Relaxed structures from a DFT study of interstitial H in amorphous In-Ga-Zn oxide (In:Ga:Zn = 2:1:1)

They can include metastable forms and reference structures, such as a clean host or a free molecule. Learned potentials proposed many of the starting structures, and made any amorphous part.

A periodic cell (Ga18HIn36O99Zn18, charge +1), relaxed in r2SCAN:
172
Lattice="13.1053 0 0 0 13.1053 0 0 0 13.1053" pbc="T T T"
O 4.98 11.235 0.091
O 2.159 2.049 0.198
O 9.027 4.372 0.384
In 11.157 4.669 0.427
O 10.524 6.788 0.367
In 2.858 10.973 0.399
Zn 11.792 11.662 0.434
O 12.366 1 0.523
O 2.456 5.742 0.459
In 8.566 0.028 0.619
O 6.479 0.469 0.58
Ga 1.049 0.596 0.635
In 4.587 5.5 0.747
In 8.112 6.337 0.766
Ga 8.93 9.841 0.895
O 7.653 8.435 0.951
In 5.71 2.357 1.098
O 1.867 9.256 1.26
In 1.019 6.996 1.375
O 10.308 12.423 1.538
O 12.745 5.446 1.598
O 4.839 8.494 1.621
O 6.346 5.718 1.855
In 5.447 12.157 2.03
In 11.03 1.353 2.1
O 8.947 1.58 2.071
O 12.612 11.232 2.078
In 2.593 2.452 2.246
O 4.379 1.206 2.274
O 10.948 3.49 2.316
Ga 0.431 9.749 2.34
O 1.573 0.308 2.409
O 3.997 4.093 2.391
O 12.642 8.171 2.389
O 3.567 11.186 2.411
In 8.877 3.836 2.514
In 10.645 7.672 2.52
O 9.779 9.602 2.519
O 6.985 10.764 2.493
O 6.91 3.041 2.589
O 9.208 6.093 2.723
O 0.557 2.757 2.752
In 6.555 8.742 2.844
In 3.287 9.036 2.937
O 2.252 7.133 3.201
In 10.858 11.364 3.298
In 12.658 4.394 3.375
Zn 3.147 5.4 3.446
Zn 7.675 1.402 3.579
O 6.31 0.098 3.688
In 5.931 4.484 3.746
Zn 2.311 12.037 3.687
O 11.588 0.492 3.916
O 1.484 9.995 3.912
In 0.48 1.138 4.136
Zn 7.58 11.65 4.132
Ga 4.653 1.192 4.183
O 2.734 2.1 4.376
O 4.811 9.121 4.35
O 6.937 7.565 4.478
O 7.915 4.514 4.641
O 4.643 5.824 4.607
O 1.633 5.014 4.745
O 10.301 7.865 4.698
O 9.371 11.813 4.661
O 3.904 12.704 4.843
In 8.656 6.482 4.855
O 8.849 1.81 4.992
O 5.47 2.64 5.019
O 11.601 5.086 4.973
Ga 1.751 6.877 5.067
O 11.874 10.59 5.065
Zn 10.081 0.415 5.297
Ga 5.083 7.483 5.308
Ga 0.293 9.598 5.298
O 1.114 12.608 5.293
O 0.179 7.743 5.372
Zn 4.738 10.856 5.386
O 0.245 2.688 5.624
Ga 2.009 3.34 5.569
O 6.609 10.935 5.634
Zn 10.345 9.568 5.732
O 3.075 7.745 5.934
In 11.541 6.843 6.224
In 8.079 3.167 6.325
In 11.825 3.697 6.534
In 2.81 12.833 6.695
O 9.572 6.211 6.803
O 3.49 10.865 6.813
Zn 4.875 2.516 6.906
In 12.824 12.155 6.911
O 10.976 0.144 7.026
O 2.945 2.939 7.038
O 5.648 7.249 7.005
O 0.709 10.22 6.987
Ga 7.529 10.666 7.111
O 9.332 10.283 7.19
O 9.985 3.224 7.269
O 11.226 8.557 7.389
In 2.53 9.128 7.409
O 6.778 2.034 7.566
H 0.253 5.29 7.72
O 12.368 5.403 7.738
O 4.401 0.592 7.833
Zn 6.277 0.223 7.944
O 1.125 0.367 7.85
O 7.465 4.632 7.884
Zn 5.728 5.614 7.905
O 1.938 5.213 8.147
Zn 10.659 1.75 8.243
O 7.736 12.2 8.175
O 1.006 7.936 8.337
Ga 8.957 5.575 8.414
O 4.899 3.954 8.508
Zn 5.449 8.444 8.476
O 6.989 9.55 8.455
In 9.979 12.003 8.51
O 12.405 2.772 8.627
Ga 3.034 3.871 8.713
In 9.572 8.726 8.763
In 12.62 9.298 8.824
O 12.066 11.385 8.812
Ga 0.745 1.673 9.073
Zn 6.647 3.23 9.138
O 3.763 9.112 9.083
O 8.326 7.17 9.227
Ga 1.354 6.464 9.294
Zn 3.485 0.487 9.573
O 9.998 0.742 9.696
O 2.369 2.37 9.699
O 5.555 6.694 9.676
In 11.829 4.39 9.933
O 9.84 4.845 9.857
O 9.294 10.549 9.934
O 2.454 11.958 9.903
O 11.192 8.298 10.107
In 7.205 10.838 10.127
Ga 3.621 10.569 10.162
O 5.211 11.455 10.287
O 0.258 5.601 10.549
O 0.12 0.882 10.599
O 7.708 2.845 10.638
Ga 7.11 7.245 10.638
O 0.622 9.809 10.611
O 3.245 4.681 10.739
O 2.467 7.155 10.676
In 0.434 11.905 10.684
Ga 8.522 1.217 10.75
Ga 4.16 6.325 10.815
O 7.404 12.893 10.86
O 4.405 1.145 11.135
O 6.736 8.984 11.211
Zn 8.634 4.356 11.468
Ga 1.687 8.642 11.524
Zn 10.012 10.988 11.633
In 11.497 1.256 11.698
In 3.322 2.782 11.723
O 11.612 12.098 11.71
O 11.579 3.468 11.829
O 7.704 6.045 11.835
O 3.243 9.647 11.846
Zn 1.597 5.553 11.904
In 5.603 12.802 11.882
In 11.491 8.04 12.105
O 9.503 1.245 12.319
O 4.91 6.934 12.353
O 0.435 7.705 12.531
In 5.454 8.979 12.832
O 1.357 12.157 12.761
O 4.9 3.621 12.857
O 8.381 11.203 12.871
O 10.599 9.692 12.984

A periodic cell (Ga18HIn36O99Zn18, charge +1), relaxed in HSE06:
172
Lattice="13.1053 0 0 0 13.1053 0 0 0 13.1053" pbc="T T T"
O 4.935 11.269 0.092
O 2.161 2.055 0.212
O 9.037 4.389 0.368
In 11.162 4.675 0.412
O 10.559 6.787 0.361
In 2.835 10.992 0.422
Zn 11.742 11.559 0.446
O 12.375 1.073 0.537
O 2.46 5.754 0.458
In 8.582 0.032 0.627
O 6.49 0.456 0.583
Ga 1.036 0.611 0.656
In 4.582 5.465 0.738
In 8.101 6.327 0.761
Ga 8.961 9.834 0.908
O 7.75 8.4 1.017
In 5.708 2.326 1.11
O 1.869 9.267 1.27
In 1.021 6.983 1.371
O 10.325 12.438 1.549
O 12.769 5.417 1.566
O 4.848 8.544 1.59
O 6.334 5.716 1.836
In 5.454 12.127 2.026
In 11.033 1.351 2.107
O 8.954 1.584 2.071
O 12.613 11.203 2.084
O 4.364 1.209 2.266
In 2.588 2.46 2.257
O 10.943 3.491 2.293
O 1.554 0.319 2.425
O 3.983 4.1 2.39
O 12.641 8.141 2.378
Ga 0.426 9.721 2.357
O 3.564 11.187 2.418
In 8.88 3.832 2.471
In 10.636 7.673 2.519
O 9.842 9.617 2.512
O 6.975 10.747 2.508
O 6.92 3.054 2.562
O 9.222 6.074 2.714
O 0.571 2.775 2.795
In 6.557 8.727 2.806
In 3.291 9.036 2.925
O 2.254 7.141 3.195
In 12.633 4.398 3.343
In 10.873 11.376 3.308
Zn 3.159 5.407 3.469
Zn 7.665 1.42 3.584
O 6.304 0.097 3.656
In 5.935 4.471 3.733
Zn 2.299 12.041 3.69
O 11.598 0.516 3.918
O 1.477 9.984 3.918
Zn 7.567 11.642 4.144
In 0.483 1.15 4.158
Ga 4.644 1.18 4.164
O 4.805 9.105 4.333
O 2.728 2.098 4.377
O 6.951 7.582 4.459
O 7.904 4.514 4.642
O 4.677 5.828 4.592
O 9.37 11.822 4.639
O 10.291 7.845 4.692
O 1.657 5.025 4.76
In 8.649 6.475 4.833
O 3.897 12.705 4.841
O 8.819 1.788 5.018
O 5.455 2.635 4.982
O 11.64 5.079 4.969
Ga 1.744 6.888 5.06
O 11.861 10.566 5.057
Zn 10.082 0.413 5.296
Ga 5.103 7.483 5.295
Ga 0.284 9.6 5.303
O 1.102 12.617 5.311
O 0.173 7.745 5.382
Zn 4.729 10.839 5.381
Ga 2.011 3.344 5.564
O 0.262 2.677 5.661
Zn 10.346 9.55 5.744
O 6.595 10.961 5.661
O 3.063 7.748 5.938
In 11.533 6.837 6.213
In 8.115 3.188 6.325
In 11.848 3.705 6.533
In 2.813 12.825 6.686
O 9.571 6.193 6.78
O 3.462 10.858 6.794
Zn 4.879 2.535 6.88
In 12.839 12.159 6.943
O 10.987 0.118 7.024
O 2.964 2.967 7.026
O 5.631 7.256 7.001
O 0.696 10.217 6.989
Ga 7.517 10.657 7.127
O 10.019 3.197 7.239
O 9.314 10.253 7.202
O 11.223 8.533 7.406
In 2.515 9.124 7.401
O 6.775 2.064 7.531
H 0.263 5.296 7.711
O 12.383 5.404 7.721
O 4.402 0.58 7.814
Zn 6.297 0.245 7.878
O 1.142 0.364 7.862
O 7.482 4.645 7.888
Zn 5.743 5.625 7.912
Zn 10.685 1.731 8.237
O 1.933 5.207 8.175
O 7.735 12.201 8.165
Ga 8.96 5.608 8.409
O 1.006 7.945 8.36
O 4.899 3.971 8.52
Zn 5.416 8.443 8.476
O 6.934 9.575 8.47
In 9.968 11.993 8.496
O 12.41 2.774 8.645
Ga 3.037 3.864 8.708
In 9.6 8.736 8.789
In 12.626 9.304 8.827
O 12.046 11.368 8.808
Ga 0.746 1.668 9.084
Zn 6.657 3.232 9.121
O 3.733 9.139 9.078
O 8.333 7.202 9.232
Ga 1.34 6.463 9.301
Zn 3.496 0.499 9.561
O 9.969 0.719 9.663
O 2.369 2.371 9.699
O 5.551 6.707 9.689
O 9.857 4.873 9.836
In 11.83 4.385 9.936
O 9.27 10.552 9.932
O 2.45 11.982 9.937
O 11.206 8.338 10.133
In 7.184 10.838 10.128
Ga 3.604 10.588 10.159
O 5.202 11.441 10.324
O 0.096 0.872 10.594
O 7.729 2.831 10.616
O 0.242 5.606 10.554
Ga 7.107 7.265 10.646
O 0.651 9.826 10.601
Ga 8.523 1.195 10.74
O 2.469 7.146 10.675
In 0.439 11.911 10.723
O 3.242 4.665 10.771
Ga 4.156 6.303 10.815
O 7.399 12.873 10.879
O 4.411 1.145 11.134
O 6.709 8.989 11.246
Zn 8.633 4.363 11.444
Ga 1.689 8.638 11.512
Zn 10.005 11.002 11.621
In 11.507 1.254 11.731
In 3.327 2.763 11.735
O 11.623 12.1 11.735
O 11.561 3.471 11.822
O 7.71 6.057 11.828
Zn 1.607 5.542 11.897
O 3.243 9.648 11.859
In 5.598 12.808 11.887
In 11.508 8.041 12.117
O 9.509 1.215 12.301
O 4.887 6.913 12.356
O 0.444 7.726 12.537
In 5.312 8.986 12.762
O 1.361 12.179 12.781
O 4.901 3.587 12.876
O 8.416 11.206 12.907
O 10.628 9.704 12.975

A periodic cell (Ga18HIn36O99Zn18, charge +1), relaxed in r2SCAN:
172
Lattice="13.1053 0 0 0 13.1053 0 0 0 13.1053" pbc="T T T"
O 4.981 11.276 0.127
O 2.138 2.095 0.215
O 2.44 5.771 0.297
O 9.006 4.375 0.421
O 10.539 6.758 0.394
In 2.863 11.048 0.434
O 12.354 0.969 0.549
In 11.146 4.657 0.486
Zn 11.861 11.819 0.471
O 6.495 0.503 0.592
In 8.581 0.059 0.674
Ga 1.058 0.631 0.658
In 4.557 5.525 0.714
In 8.091 6.344 0.799
Ga 8.917 9.854 0.916
O 7.661 8.438 0.988
In 5.678 2.384 1.085
O 1.852 9.272 1.186
In 1.013 6.913 1.355
O 4.822 8.499 1.606
O 10.328 12.453 1.582
O 12.76 5.386 1.651
O 6.308 5.724 1.853
In 5.459 12.178 2.05
O 8.966 1.595 2.129
O 12.623 11.216 2.087
In 11.058 1.377 2.171
O 4.373 1.217 2.275
In 2.565 2.464 2.268
O 3.973 4.104 2.342
Ga 0.428 9.718 2.311
O 1.582 0.31 2.43
O 10.936 3.505 2.373
O 12.654 8.135 2.363
O 3.568 11.189 2.445
In 8.867 3.838 2.546
In 10.642 7.688 2.524
O 9.8 9.623 2.53
O 7 10.779 2.501
O 6.896 3.043 2.579
O 9.201 6.115 2.74
O 0.5 2.709 2.772
In 6.535 8.763 2.837
In 3.274 9.033 2.922
O 2.255 7.113 3.165
In 10.889 11.366 3.317
In 12.663 4.368 3.451
Zn 3.168 5.384 3.454
Zn 7.655 1.429 3.618
O 6.316 0.096 3.706
In 5.943 4.491 3.742
Zn 2.318 12.039 3.722
O 1.474 9.955 3.896
O 11.615 0.478 3.967
Zn 7.604 11.655 4.146
In 0.508 1.147 4.208
Ga 4.641 1.218 4.182
O 4.802 9.133 4.338
O 2.738 2.143 4.379
O 6.912 7.559 4.456
O 7.941 4.507 4.634
O 4.649 5.809 4.623
O 1.657 4.991 4.728
O 10.297 7.897 4.704
O 9.402 11.757 4.705
In 8.637 6.508 4.854
O 3.915 12.739 4.87
O 8.837 1.754 5.048
O 5.492 2.65 5.002
O 11.629 5.093 5.043
Ga 1.747 6.849 5.038
O 11.925 10.601 5.104
Zn 10.097 0.382 5.336
Ga 5.08 7.49 5.291
Ga 0.312 9.559 5.312
O 1.149 12.596 5.333
O 0.191 7.708 5.419
Zn 4.76 10.879 5.396
O 6.635 10.907 5.637
O 0.29 2.721 5.679
Ga 2.058 3.362 5.658
Zn 10.352 9.613 5.729
O 3.069 7.741 5.891
In 11.484 6.861 6.241
In 8.16 3.187 6.346
In 11.971 3.807 6.681
In 2.857 12.888 6.741
O 9.489 6.315 6.819
O 3.483 10.881 6.795
Zn 4.961 2.483 6.902
In 12.868 12.103 6.943
O 3.015 2.727 7.046
O 5.625 7.268 6.996
O 0.743 10.123 7.031
O 11.014 0.102 7.058
Ga 7.563 10.678 7.12
O 9.359 10.258 7.224
O 10.065 3.256 7.263
O 11.307 8.589 7.413
In 2.593 9.104 7.386
O 6.839 2.039 7.575
O 2.043 5.053 7.82
O 1.134 0.354 7.888
O 4.475 0.542 7.918
O 7.48 4.65 7.879
Zn 5.734 5.623 7.876
O 12.212 5.564 7.858
Zn 6.351 0.233 8.017
Zn 10.681 1.74 8.204
O 7.815 12.209 8.171
Ga 8.944 5.621 8.434
O 4.934 3.951 8.468
Zn 5.479 8.458 8.477
O 6.98 9.593 8.468
Ga 0.754 6.019 8.598
O 1.198 7.81 8.551
In 10.026 11.99 8.556
O 12.419 2.788 8.664
Ga 3.078 3.825 8.671
In 9.643 8.728 8.779
O 12.124 11.341 8.85
In 12.721 9.229 8.87
Ga 0.757 1.677 9.099
Zn 6.681 3.249 9.134
O 3.784 9.133 9.082
O 8.352 7.216 9.273
Zn 3.514 0.481 9.625
O 10.028 0.772 9.707
O 2.384 2.377 9.716
O 5.591 6.713 9.658
H 2.14 7.538 9.746
O 9.75 4.838 9.899
O 2.457 11.958 9.927
In 11.717 4.361 9.987
O 9.325 10.542 9.971
O 11.252 8.241 10.108
In 7.226 10.841 10.148
Ga 3.627 10.576 10.181
O 0.309 5.453 10.329
O 5.223 11.441 10.343
O 0.124 0.894 10.625
O 3.257 4.722 10.645
O 7.68 2.835 10.668
O 2.516 7.309 10.671
Ga 7.12 7.27 10.668
O 0.642 9.81 10.684
In 0.431 11.911 10.683
Ga 8.533 1.223 10.755
Ga 4.18 6.338 10.765
O 7.388 12.915 10.811
O 4.358 1.141 11.223
O 6.739 9.003 11.243
Zn 8.571 4.35 11.52
In 11.489 1.26 11.708
In 3.293 2.83 11.722
Zn 1.586 5.645 11.695
Ga 1.672 8.702 11.701
Zn 10.022 10.999 11.687
O 11.615 12.106 11.727
O 11.555 3.463 11.884
O 7.678 6.057 11.87
O 3.263 9.689 11.894
In 5.625 12.824 11.902
In 11.46 8.016 12.117
O 9.496 1.24 12.331
O 4.894 6.956 12.318
O 0.412 7.608 12.505
O 4.896 3.652 12.824
In 5.388 9.009 12.808
O 1.343 12.188 12.781
O 8.387 11.243 12.905
O 10.536 9.635 12.975

A periodic cell (Ga18HIn36O99Zn18, charge +1), relaxed in HSE06:
172
Lattice="13.1053 0 0 0 13.1053 0 0 0 13.1053" pbc="T T T"
O 4.946 11.296 0.125
O 2.141 2.099 0.223
O 2.438 5.778 0.303
O 9.01 4.385 0.409
O 10.575 6.743 0.383
In 2.848 11.045 0.446
In 11.147 4.657 0.473
Zn 11.871 11.839 0.493
O 6.499 0.484 0.597
O 12.357 0.982 0.564
In 8.589 0.051 0.672
Ga 1.061 0.643 0.673
In 4.545 5.486 0.709
In 8.071 6.327 0.796
Ga 8.955 9.818 0.904
O 7.72 8.404 1.032
In 5.685 2.349 1.1
O 1.857 9.281 1.206
In 1.014 6.903 1.353
O 12.771 5.367 1.627
O 4.831 8.544 1.591
O 10.335 12.467 1.596
O 6.292 5.717 1.837
In 5.457 12.151 2.047
O 8.96 1.596 2.12
O 12.612 11.188 2.097
In 11.043 1.371 2.176
O 4.355 1.223 2.266
In 2.565 2.477 2.276
O 10.931 3.498 2.349
O 3.951 4.116 2.349
Ga 0.423 9.697 2.321
O 1.565 0.324 2.443
O 12.653 8.111 2.354
O 3.561 11.189 2.444
In 8.868 3.834 2.513
In 10.641 7.675 2.52
O 9.838 9.611 2.514
O 6.966 10.764 2.538
O 6.903 3.055 2.56
O 9.21 6.098 2.727
O 0.521 2.733 2.802
In 6.537 8.751 2.816
In 3.275 9.035 2.917
O 2.254 7.123 3.165
In 10.88 11.351 3.314
In 12.64 4.372 3.421
Zn 3.179 5.399 3.481
Zn 7.647 1.441 3.621
O 6.302 0.105 3.677
In 5.945 4.48 3.73
Zn 2.303 12.044 3.717
O 1.466 9.949 3.899
O 11.62 0.508 3.965
In 0.503 1.158 4.215
Ga 4.632 1.205 4.164
Zn 7.578 11.653 4.167
O 4.797 9.118 4.331
O 2.73 2.132 4.379
O 6.93 7.58 4.451
O 7.937 4.506 4.626
O 4.684 5.816 4.611
O 10.292 7.871 4.698
O 9.392 11.775 4.673
O 1.676 5.004 4.75
In 8.634 6.5 4.834
O 3.902 12.735 4.862
O 5.468 2.65 4.969
O 11.664 5.085 5.036
Ga 1.738 6.863 5.038
O 8.815 1.742 5.064
O 11.9 10.575 5.084
Zn 10.1 0.381 5.325
Ga 5.095 7.49 5.288
Ga 0.298 9.567 5.309
O 1.128 12.608 5.345
O 0.183 7.716 5.423
Zn 4.746 10.859 5.389
Ga 2.058 3.358 5.636
O 0.301 2.711 5.705
O 6.611 10.973 5.69
Zn 10.357 9.584 5.75
O 3.058 7.745 5.896
In 11.483 6.85 6.233
In 8.191 3.204 6.34
In 11.985 3.811 6.676
In 2.852 12.864 6.723
O 9.497 6.28 6.793
O 3.451 10.867 6.774
Zn 4.954 2.517 6.878
O 3.022 2.797 7.042
O 5.615 7.272 6.999
O 0.723 10.132 7.025
In 12.877 12.117 6.968
O 11.017 0.081 7.056
Ga 7.553 10.674 7.147
O 10.094 3.231 7.237
O 9.343 10.246 7.234
O 11.29 8.568 7.424
In 2.566 9.1 7.38
O 6.833 2.063 7.531
O 12.236 5.561 7.834
Zn 6.357 0.248 7.918
O 1.153 0.357 7.893
O 4.463 0.536 7.878
O 7.499 4.655 7.881
O 2.091 5.127 7.913
Zn 5.752 5.631 7.891
Zn 10.704 1.724 8.201
O 7.802 12.211 8.186
Ga 8.954 5.64 8.427
O 4.943 3.962 8.492
Zn 5.452 8.459 8.479
O 6.947 9.605 8.489
In 10.016 11.987 8.549
Ga 0.743 6.043 8.623
O 1.177 7.835 8.559
O 12.429 2.79 8.673
Ga 3.088 3.837 8.68
In 9.658 8.744 8.806
O 12.112 11.339 8.846
In 12.713 9.244 8.864
Ga 0.766 1.676 9.105
Zn 6.696 3.239 9.115
O 3.758 9.16 9.068
O 8.365 7.234 9.272
Zn 3.528 0.491 9.602
O 10.009 0.755 9.686
O 2.387 2.384 9.718
O 5.591 6.725 9.675
H 2.166 7.538 9.744
O 9.773 4.856 9.88
In 11.723 4.345 9.992
O 9.312 10.552 9.972
O 2.458 11.979 9.951
O 11.263 8.274 10.121
Ga 3.616 10.591 10.177
In 7.215 10.844 10.155
O 0.272 5.481 10.349
O 5.219 11.432 10.365
O 0.108 0.887 10.616
O 7.707 2.818 10.646
O 3.262 4.708 10.696
O 2.528 7.305 10.661
Ga 7.127 7.285 10.669
O 0.659 9.828 10.666
In 0.437 11.916 10.705
Ga 8.537 1.198 10.755
Ga 4.186 6.319 10.775
O 7.401 12.886 10.867
O 4.376 1.142 11.206
O 6.724 9.005 11.27
Zn 8.573 4.354 11.498
In 11.5 1.255 11.728
In 3.307 2.807 11.732
Zn 1.593 5.636 11.69
Ga 1.669 8.7 11.672
Zn 10.033 10.995 11.688
O 11.629 12.106 11.743
O 11.547 3.455 11.881
O 7.687 6.067 11.862
O 3.255 9.689 11.894
In 5.616 12.822 11.907
In 11.478 7.998 12.115
O 9.51 1.212 12.323
O 4.877 6.937 12.333
O 0.425 7.633 12.512
In 5.312 9.004 12.772
O 1.349 12.2 12.801
O 4.895 3.612 12.852
O 10.541 9.605 12.947
O 8.421 11.233 12.945

A periodic cell (Ga18HIn36O99Zn18, charge -1), relaxed in r2SCAN:
172
Lattice="13.1053 0 0 0 13.1053 0 0 0 13.1053" pbc="T T T"
O 4.906 11.291 0.061
O 2.111 2.096 0.226
O 2.389 5.614 0.322
O 10.499 6.781 0.341
O 8.995 4.362 0.407
In 11.117 4.662 0.421
In 2.792 11.001 0.419
Zn 11.72 11.525 0.48
O 6.476 0.491 0.568
O 12.354 1.104 0.585
In 8.553 0.074 0.734
Ga 1.019 0.632 0.682
In 4.487 5.551 0.778
In 8.085 6.325 0.77
O 7.771 8.398 1.009
Ga 8.846 9.932 1.028
In 5.665 2.357 1.08
O 1.805 9.318 1.216
In 1.01 6.951 1.261
O 4.825 8.596 1.534
O 12.711 5.424 1.56
O 10.319 12.433 1.602
O 6.279 5.848 1.852
In 5.463 12.062 1.984
O 12.636 11.212 2.11
O 4.319 1.204 2.212
In 11.006 1.347 2.165
O 8.914 1.582 2.215
In 2.588 2.54 2.259
O 10.936 3.491 2.341
O 12.615 8.124 2.352
Ga 0.414 9.691 2.379
O 7.079 10.695 2.41
O 3.546 11.169 2.421
O 1.528 0.334 2.451
O 6.877 3.14 2.507
O 3.915 4.194 2.483
In 10.612 7.699 2.502
In 8.867 3.836 2.557
O 9.828 9.65 2.575
O 9.226 6.098 2.724
In 6.524 8.646 2.753
O 0.601 2.852 2.911
O 2.3 7.127 2.862
In 3.247 8.965 2.907
In 12.593 4.467 3.37
In 10.934 11.367 3.373
O 6.317 0.016 3.584
Zn 3.036 5.567 3.572
Zn 7.463 1.552 3.728
Zn 2.269 11.989 3.69
In 5.882 4.515 3.76
O 1.476 9.9 3.946
O 11.604 0.504 3.979
Ga 4.586 1.099 4.105
Zn 7.623 11.62 4.072
In 0.499 1.16 4.199
O 4.792 9.117 4.308
O 2.774 2.026 4.387
O 4.681 6.019 4.442
O 7.011 7.656 4.476
O 7.968 4.509 4.599
O 10.364 7.828 4.714
O 9.401 11.796 4.687
O 5.579 2.486 4.784
O 3.896 12.636 4.824
In 8.669 6.503 4.853
O 1.783 4.978 4.994
O 8.74 1.779 5.104
O 11.675 5.042 5.073
O 11.962 10.436 5.076
Zn 10.033 0.437 5.31
Ga 5.155 7.548 5.322
Zn 4.747 10.829 5.347
O 1.133 12.586 5.3
Ga 0.368 9.362 5.357
Ga 2.116 3.245 5.617
O 0.367 7.506 5.63
O 6.627 10.936 5.582
O 0.378 2.594 5.813
Zn 10.361 9.54 5.751
O 3.167 7.697 6.118
H 5.703 4.56 6.205
Ga 1.874 6.427 6.163
In 11.544 6.815 6.305
In 8.207 3.287 6.399
Zn 5.122 2.975 6.678
In 12.074 3.789 6.709
In 2.852 12.807 6.71
O 9.533 6.255 6.83
O 3.514 10.831 6.797
In 12.846 12.096 6.886
O 10.997 0.114 7.005
O 3.185 2.981 7.032
O 5.819 7.313 6.98
O 0.734 10.164 7.007
Ga 7.526 10.724 7.083
O 10.142 3.252 7.246
O 9.326 10.293 7.189
O 11.215 8.571 7.418
O 6.771 2.141 7.532
In 2.565 9.145 7.499
Zn 5.814 5.542 7.667
O 1.134 0.323 7.856
Zn 6.287 0.329 7.855
O 4.405 0.457 7.887
O 2.11 5.38 7.856
O 12.334 5.529 7.932
O 7.584 4.63 8.016
O 7.757 12.283 8.1
Zn 10.695 1.723 8.192
O 0.998 7.909 8.379
O 6.955 9.635 8.439
Ga 8.981 5.684 8.494
Zn 5.471 8.431 8.469
In 9.97 12.027 8.499
O 12.432 2.741 8.663
Ga 3.129 3.92 8.697
O 4.965 4.056 8.695
In 9.569 8.794 8.79
In 12.627 9.313 8.827
O 12.053 11.39 8.804
Ga 0.806 6.195 8.894
Ga 0.765 1.629 9.083
O 3.807 9.151 9.143
Zn 6.645 3.249 9.194
O 8.331 7.259 9.294
Zn 3.518 0.529 9.582
O 2.357 2.409 9.643
O 5.551 6.74 9.634
O 10.01 0.77 9.692
In 11.718 4.308 9.95
O 9.796 4.922 9.957
O 9.268 10.61 9.957
O 2.443 12.01 9.953
O 11.185 8.36 10.135
In 7.166 10.865 10.117
Ga 3.598 10.621 10.184
O 5.192 11.476 10.34
O 0.253 5.41 10.451
O 0.111 0.886 10.623
O 3.214 4.674 10.616
O 2.405 7.115 10.597
O 0.659 9.84 10.568
O 7.706 2.814 10.69
Ga 4.098 6.362 10.697
Ga 7.049 7.255 10.662
In 0.426 11.917 10.726
Ga 8.537 1.198 10.773
O 7.381 12.903 10.825
O 4.353 1.195 11.186
O 6.705 9.011 11.232
Ga 1.68 8.579 11.407
Zn 8.574 4.356 11.499
In 3.255 2.845 11.73
Zn 1.626 5.587 11.721
Zn 9.948 11.035 11.681
In 11.494 1.23 11.757
O 7.641 6.039 11.847
O 3.205 9.656 11.845
O 11.605 12.096 11.765
O 11.501 3.424 11.851
In 5.59 12.859 11.88
In 11.447 8.09 12.137
O 4.825 6.921 12.293
O 9.491 1.192 12.355
O 0.392 7.704 12.457
In 5.235 8.993 12.687
O 1.325 12.215 12.78
O 4.822 3.659 12.895
O 8.373 11.267 12.934
O 10.583 9.75 13.042
